Relaxed structures from a DFT study of Al on Hf's site in HfZrO4 (Pc); polar orthorhombic phase, Hf and Zr in alternate (001) planes

They can include metastable forms, forms that only their symmetry keeps from distorting, and reference structures, such as a clean host or a free molecule. Many lattices were held, and may come from another functional. Learned potentials proposed many of the starting structures, and made any amorphous part.

A supercell with the defect (1 Al, 23 Hf, 96 O and 24 Zr atoms, charge +1, net moment 2 μB), relaxed in HSE06:
144
Lattice="-5.2731 -10.1022 5.0861 -5.25 5.0511 -10.1482 5.2808 -5.0511 -10.1641" pbc="T T T"
Zr -0.117 -1.213 -17.767
O -1.407 -4.886 -16.481
O -1.402 0.164 -16.488
O -0.741 -2.235 -16.014
Hf -2.457 -6.224 -15.218
Hf 0.201 -3.881 -15.229
Hf -2.439 -1.18 -15.232
O -3.824 -5.224 -13.96
O -1.192 -4.859 -13.968
O -3.822 -0.178 -13.984
O -1.188 0.177 -13.968
O 0.726 -2.852 -13.468
O -4.559 -7.924 -13.428
O -1.926 -7.239 -13.427
O -4.552 -2.858 -13.443
O -1.92 -2.181 -13.444
Zr -2.783 -8.91 -12.665
Zr -5.416 -6.231 -12.678
Zr -0.155 -6.213 -12.704
Zr -2.783 -3.866 -12.681
Zr -0.139 -1.199 -12.693
Zr -2.782 1.172 -12.723
Zr 2.484 -3.919 -12.628
O 1.09 -5.127 -11.508
O -4.056 -10.288 -11.401
O -1.432 -9.928 -11.383
O -4.068 -5.226 -11.401
O -1.467 -4.892 -11.404
O -4.031 -0.19 -11.415
O -1.431 0.198 -11.403
O 3.757 -5.066 -11.315
O -3.347 -7.902 -10.878
O -5.989 -7.252 -10.879
O -0.659 -7.256 -10.878
O -3.367 -2.849 -10.88
O 1.906 -2.84 -10.877
O -5.986 -2.176 -10.867
O -0.726 -2.209 -10.903
O -3.429 2.246 -10.876
Hf 0.181 -3.885 -10.159
Hf -2.428 -1.198 -10.154
Hf -2.467 -11.303 -10.12
Hf -5.087 -8.926 -10.146
Hf 0.111 -8.928 -10.079
Hf -2.455 -6.229 -10.14
Hf -5.087 -3.871 -10.137
Hf -5.064 1.04 -10.07
Al 2.914 -6.037 -9.876
O 1.521 -5.234 -8.977
O -3.826 -10.266 -8.88
O -1.191 -9.938 -8.874
O -3.81 -5.229 -8.883
O -6.452 -4.885 -8.873
O -1.169 -4.895 -8.884
O 4.079 -4.889 -8.871
O -3.799 -0.209 -8.878
O -1.184 0.167 -8.879
O -6.445 0.128 -8.84
O 3.378 -7.267 -8.537
O -4.557 -7.909 -8.354
O -1.906 -7.261 -8.371
O -1.909 -2.201 -8.363
O -1.932 -12.296 -8.335
O 0.721 -7.925 -8.345
O -7.189 -7.239 -8.348
O -4.556 -2.884 -8.332
O 0.715 -2.885 -8.349
O -7.186 -2.2 -8.347
O -4.54 2.139 -8.317
Zr -0.162 -11.317 -7.595
Zr -2.802 -8.913 -7.591
Zr 2.502 -8.892 -7.612
Zr -5.422 -6.24 -7.598
Zr -0.137 -6.242 -7.619
Zr -8.052 -3.864 -7.585
Zr -2.776 -3.869 -7.601
Zr 2.489 -3.861 -7.627
Zr -5.412 -1.221 -7.556
Zr -0.139 -1.196 -7.608
Zr -2.767 1.186 -7.596
O 1.219 -5.226 -6.369
O -4.067 -10.276 -6.323
O 1.209 -10.283 -6.336
O -1.424 -9.935 -6.327
O -9.323 -5.191 -6.332
O -4.052 -5.233 -6.318
O -6.673 -4.856 -6.305
O -1.414 -4.875 -6.328
O -4.035 -0.185 -6.329
O -1.402 0.189 -6.313
O -0.752 -12.355 -5.827
O -3.382 -7.894 -5.804
O 1.898 -7.89 -5.833
O -6.043 -7.265 -5.801
O -0.736 -7.258 -5.818
O -3.354 -2.85 -5.786
O -8.634 -2.843 -5.789
O 1.909 -2.848 -5.822
O -5.987 -2.203 -5.762
O -0.723 -2.195 -5.813
O -3.358 2.199 -5.809
Hf 0.167 -13.99 -5.056
Hf -2.469 -11.279 -5.068
Hf -5.105 -8.924 -5.058
Hf 0.17 -8.932 -5.085
Hf -2.453 -6.237 -5.079
Hf 0.187 -3.864 -5.092
Hf -2.449 -1.17 -5.066
Hf -7.7 -6.186 -5.035
Hf -5.072 -3.872 -5.043
O -3.835 -10.276 -3.807
O -1.201 -9.918 -3.811
O -9.094 -5.234 -3.792
O -3.815 -5.231 -3.799
O -6.449 -4.871 -3.781
O -1.196 -4.866 -3.801
O -3.824 -0.185 -3.824
O -1.197 0.207 -3.775
O -1.93 -12.278 -3.284
O -4.571 -7.901 -3.274
O -7.183 -7.226 -3.267
O -1.929 -7.225 -3.277
O 0.731 -2.851 -3.326
O -1.883 -2.194 -3.296
O -4.514 -2.862 -3.226
Zr -2.74 -3.873 -2.593
Zr -0.135 -1.164 -2.568
Zr -2.801 -8.911 -2.534
Zr -0.158 -6.257 -2.535
Zr -5.414 -6.22 -2.485
O -4.051 -10.265 -1.25
O -1.435 -9.905 -1.247
O -4.053 -5.053 -1.233
O -1.444 -4.817 -1.21
O -3.395 -7.845 -0.756
O -0.374 -2.262 -0.766
O -5.991 -7.23 -0.704
O -3.138 -2.493 -0.659
Hf -2.461 -11.282 0.006
Hf -5.096 -8.916 0.012
Hf -2.468 -6.227 0.036
O -3.84 -10.27 1.265
O -3.823 -5.202 1.274
O -4.555 -7.907 1.789
